Relaxed structures: I41/amd Sn(101) on Cmcm NiB(010)

4 cells of Sn(101) on 9 of NiB(010), with [11-1] along [001]; the film is strained by +1.8% and −2.0% in the plane and +0.5% along its normal. The learned potential PET-MAD placed the film on the substrate, for up to three pairs of terminations. DFT then relaxed up to 6 Å on each side of the interface, with the rest of the substrate held and the rest of the film rigid, and the same atoms of each slab alone.

The interface (B54Ni54Sn40), relaxed in r2SCAN+rVV10:
148
Lattice="0 8.877 0 -8.7238 -2.959 0 0 0 38.4" pbc="T T F"
Ni -8.722 -2.218 7.594
Ni -8.722 0.741 7.594
Ni -5.814 0.741 7.594
Ni -2.906 0.741 7.594
Ni -8.722 3.7 7.594
Ni -5.814 3.7 7.594
Ni -2.906 3.7 7.594
Ni -5.814 6.659 7.594
Ni -2.906 6.659 7.594
B -7.269 -0.739 8.004
B -4.362 -0.739 8.004
B -7.269 2.22 8.004
B -4.362 2.22 8.004
B -1.454 2.22 8.004
B -7.269 5.179 8.004
B -4.362 5.179 8.004
B -1.454 5.179 8.004
B -1.454 8.138 8.004
B -7.269 -2.218 9.033
B -7.269 0.741 9.033
B -4.361 0.741 9.033
B -1.453 0.741 9.033
B -7.269 3.7 9.033
B -4.361 3.7 9.033
B -1.453 3.7 9.033
B -4.361 6.659 9.033
B -1.453 6.659 9.033
Ni -5.817 -0.739 9.641
Ni -2.91 -0.739 9.641
Ni -5.817 2.22 9.641
Ni -2.91 2.22 9.641
Ni -0.002 2.22 9.641
Ni -5.817 5.179 9.641
Ni -2.91 5.179 9.641
Ni -0.002 5.179 9.641
Ni -0.002 8.138 9.641
Ni -7.272 -2.219 11.129
Ni -7.272 0.74 11.129
Ni -4.364 0.74 11.129
Ni -1.456 0.74 11.129
Ni -7.272 3.699 11.129
Ni -4.364 3.699 11.129
Ni -1.456 3.699 11.129
Ni -4.364 6.658 11.129
Ni -1.456 6.658 11.129
B -5.816 -0.74 11.691
B -2.908 -0.74 11.691
B -5.816 2.219 11.691
B -2.908 2.219 11.691
B 0 2.219 11.691
B -5.816 5.178 11.691
B -2.908 5.178 11.691
B 0 5.178 11.691
B 0 8.137 11.691
B -5.813 0.739 12.686
B -2.907 0.737 12.694
B -0.007 0.738 12.693
B -5.809 3.701 12.694
B -2.913 3.701 12.697
B -0.008 3.699 12.688
B -5.813 6.656 12.696
B -2.911 6.658 12.703
B -0.007 6.657 12.692
Ni -7.275 -0.746 13.262
Ni -4.352 -0.747 13.272
Ni -7.271 2.225 13.257
Ni -4.351 2.222 13.268
Ni -1.464 2.215 13.267
Ni -7.271 5.176 13.266
Ni -4.352 5.185 13.281
Ni -1.474 5.182 13.273
Ni -1.462 8.133 13.271
Ni -5.811 0.737 14.729
Ni -0.031 3.695 14.741
Ni -2.892 0.73 14.765
Ni -0.021 0.729 14.76
Ni -5.793 3.713 14.76
Ni -2.912 3.701 14.776
Ni -5.812 6.644 14.77
Ni -2.899 6.667 14.798
Ni -0.022 6.663 14.754
B -7.29 -0.749 15.335
B -7.278 2.221 15.309
B -7.281 5.181 15.349
B -4.359 -0.749 15.369
B -4.345 2.228 15.363
B -1.46 2.211 15.372
B -1.476 5.183 15.383
B -1.437 8.13 15.421
B -4.369 5.179 15.451
B -7.287 -2.214 16.329
B -7.286 0.742 16.288
B -4.362 0.742 16.306
B -7.274 3.687 16.292
B -1.431 0.736 16.395
B -4.359 3.684 16.396
B -1.47 3.688 16.37
B -4.377 6.673 16.381
B -1.438 6.657 16.41
Ni -5.863 -0.671 16.838
Ni -8.712 2.175 16.828
Ni -5.852 2.195 16.831
Ni -2.903 -0.69 16.935
Ni -2.882 2.172 16.892
Ni -0.005 2.246 16.87
Ni -8.664 5.148 16.931
Ni -5.917 5.168 16.931
Ni -2.875 5.168 16.931
Sn -7.132 1.038 18.869
Sn -4.563 3.027 18.9
Sn -4.68 7.175 18.878
Sn -0.436 6.324 19.036
Sn -2.865 0.63 19.315
Sn -7.102 5.417 19.32
Sn -0.225 1.728 19.439
Sn -2.892 5.161 19.927
Sn -5.809 -0.399 21.654
Sn -1.491 3.326 21.749
Sn -5.931 4.008 21.731
Sn -1.531 7.83 21.724
Sn -4.013 1.822 22.511
Sn -4.032 6.236 22.54
Sn -8.293 -1.836 22.568
Sn -8.415 2.612 22.579
Sn -2.462 0.03 24.437
Sn -6.824 0.769 24.437
Sn -2.462 4.468 24.437
Sn -6.824 5.208 24.437
Sn -4.948 -1.46 25.281
Sn -0.586 2.238 25.281
Sn -4.948 2.978 25.281
Sn -0.586 6.677 25.281
Sn -7.826 -2.486 27.233
Sn -3.464 1.213 27.233
Sn -7.826 1.953 27.233
Sn -3.464 5.651 27.233
Sn -5.949 -0.272 28.126
Sn -1.587 3.427 28.126
Sn -5.949 4.166 28.126
Sn -1.587 7.865 28.126
Sn -0.005 1.545 29.991
Sn -4.367 2.285 29.991
Sn -0.005 5.984 29.991
Sn -4.367 6.724 29.991
Sn -2.532 0.103 30.817
Sn -6.894 0.843 30.817
Sn -2.532 4.542 30.817
Sn -6.894 5.282 30.817

The strained slab of I41/amd Sn(101) alone (Sn40), relaxed in r2SCAN+rVV10:
40
Lattice="0 8.877 0 -8.7238 -2.959 0 0 0 25.6" pbc="T T F"
Sn -0.53 2.206 6.88
Sn -4.874 -1.551 7.028
Sn -0.484 6.611 7.052
Sn -4.827 2.841 7.17
Sn -2.965 0.675 7.729
Sn -7.416 1.456 7.743
Sn -3.019 5.188 7.737
Sn -7.455 5.992 7.765
Sn -5.866 -0.353 9.649
Sn -1.488 3.315 9.593
Sn -5.924 4.137 9.655
Sn -1.493 7.781 9.687
Sn -3.973 1.849 10.423
Sn -8.331 -1.867 10.505
Sn -8.344 2.539 10.464
Sn -3.962 6.257 10.459
Sn -2.482 0.046 12.408
Sn -6.844 0.786 12.408
Sn -2.482 4.485 12.408
Sn -6.844 5.225 12.408
Sn -4.968 -1.444 13.252
Sn -0.606 2.255 13.252
Sn -4.968 2.995 13.252
Sn -0.606 6.694 13.252
Sn -7.846 -2.469 15.204
Sn -3.484 1.23 15.204
Sn -7.846 1.969 15.204
Sn -3.484 5.668 15.204
Sn -5.969 -0.255 16.097
Sn -1.607 3.443 16.097
Sn -5.969 4.183 16.097
Sn -1.607 7.882 16.097
Sn -0.025 1.562 17.962
Sn -4.387 2.302 17.962
Sn -0.025 6.001 17.962
Sn -4.387 6.74 17.962
Sn -2.552 0.12 18.788
Sn -6.914 0.86 18.788
Sn -2.552 4.559 18.788
Sn -6.914 5.298 18.788
